Relaxed crystal structures

La15Ni8O32 (Cm), relaxed in r2SCAN:
{"group": "Cm", "cell": {"a": 20.583, "b": 10.784, "c": 6.895, "beta": 105.04}, "sites": [["La", "2a", 0, 0, 0], ["La", "2a", 0.0683, 0, 0.5812], ["La", "2a", 0.2482, 0, 0.4963], ["La", "2a", 0.3245, 0, 0.0882], ["La", "2a", 0.5646, 0, 0.5966], ["La", "2a", 0.7515, 0, 0.5048], ["La", "2a", 0.8206, 0, 0.0865], ["La", "4b", 0.1215, 0.2608, 0.2418], ["La", "4b", 0.1954, 0.2485, 0.8335], ["La", "4b", 0.3799, 0.2439, 0.7536], ["La", "4b", 0.4454, 0.2456, 0.3302], ["Ni", "2a", 0.1586, 0, 0.0445], ["Ni", "2a", 0.4086, 0, 0.5505], ["Ni", "2a", 0.6588, 0, 0.0498], ["Ni", "2a", 0.9101, 0, 0.5435], ["Ni", "4b", 0.0336, 0.2531, 0.8027], ["Ni", "4b", 0.2836, 0.2494, 0.2986], ["O", "2a", 0.1151, 0, 0.2983], ["O", "2a", 0.1989, 0, 0.7697], ["O", "2a", 0.353, 0, 0.7806], ["O", "2a", 0.4451, 0, 0.2982], ["O", "2a", 0.6292, 0, 0.3327], ["O", "2a", 0.7125, 0, 0.7934], ["O", "2a", 0.8692, 0, 0.8087], ["O", "2a", 0.9521, 0, 0.2836], ["O", "4b", 0.0769, 0.2513, 0.5186], ["O", "4b", 0.0981, 0.1263, 0.9108], ["O", "4b", 0.104, 0.3704, 0.9048], ["O", "4b", 0.2223, 0.1259, 0.161], ["O", "4b", 0.2243, 0.3744, 0.1647], ["O", "4b", 0.2396, 0.2503, 0.5483], ["O", "4b", 0.3315, 0.2464, 0.0313], ["O", "4b", 0.3452, 0.125, 0.4206], ["O", "4b", 0.3471, 0.3707, 0.4191], ["O", "4b", 0.4711, 0.13, 0.6538], ["O", "4b", 0.4743, 0.3725, 0.6655], ["O", "4b", 0.4926, 0.2707, 0.0536]]}

La15Ni8O32 (Cm), relaxed in r2SCAN+U:
{"group": "Cm", "cell": {"a": 20.626, "b": 10.826, "c": 6.897, "beta": 104.82}, "sites": [["La", "2a", 0, 0, 0], ["La", "2a", 0.0684, 0, 0.5785], ["La", "2a", 0.2479, 0, 0.4948], ["La", "2a", 0.3247, 0, 0.0874], ["La", "2a", 0.5636, 0, 0.5947], ["La", "2a", 0.7496, 0, 0.5021], ["La", "2a", 0.8202, 0, 0.0833], ["La", "4b", 0.121, 0.2608, 0.2401], ["La", "4b", 0.195, 0.248, 0.8318], ["La", "4b", 0.3794, 0.2437, 0.7522], ["La", "4b", 0.4451, 0.2453, 0.3267], ["Ni", "2a", 0.1588, 0, 0.0409], ["Ni", "2a", 0.408, 0, 0.5485], ["Ni", "2a", 0.6591, 0, 0.0424], ["Ni", "2a", 0.9095, 0, 0.5417], ["Ni", "4b", 0.0334, 0.252, 0.7974], ["Ni", "4b", 0.2834, 0.2499, 0.296], ["O", "2a", 0.1146, 0, 0.2966], ["O", "2a", 0.1984, 0, 0.7673], ["O", "2a", 0.3523, 0, 0.779], ["O", "2a", 0.4442, 0, 0.294], ["O", "2a", 0.6286, 0, 0.334], ["O", "2a", 0.712, 0, 0.7934], ["O", "2a", 0.8687, 0, 0.8077], ["O", "2a", 0.9516, 0, 0.2799], ["O", "4b", 0.0759, 0.25, 0.5149], ["O", "4b", 0.0977, 0.1259, 0.908], ["O", "4b", 0.1032, 0.3697, 0.9012], ["O", "4b", 0.2224, 0.1262, 0.1606], ["O", "4b", 0.2239, 0.3746, 0.1631], ["O", "4b", 0.2385, 0.2511, 0.5475], ["O", "4b", 0.3316, 0.2465, 0.0298], ["O", "4b", 0.3447, 0.1259, 0.4196], ["O", "4b", 0.3472, 0.3726, 0.4187], ["O", "4b", 0.4705, 0.1311, 0.6513], ["O", "4b", 0.473, 0.3744, 0.6612], ["O", "4b", 0.4922, 0.2715, 0.0519]]}
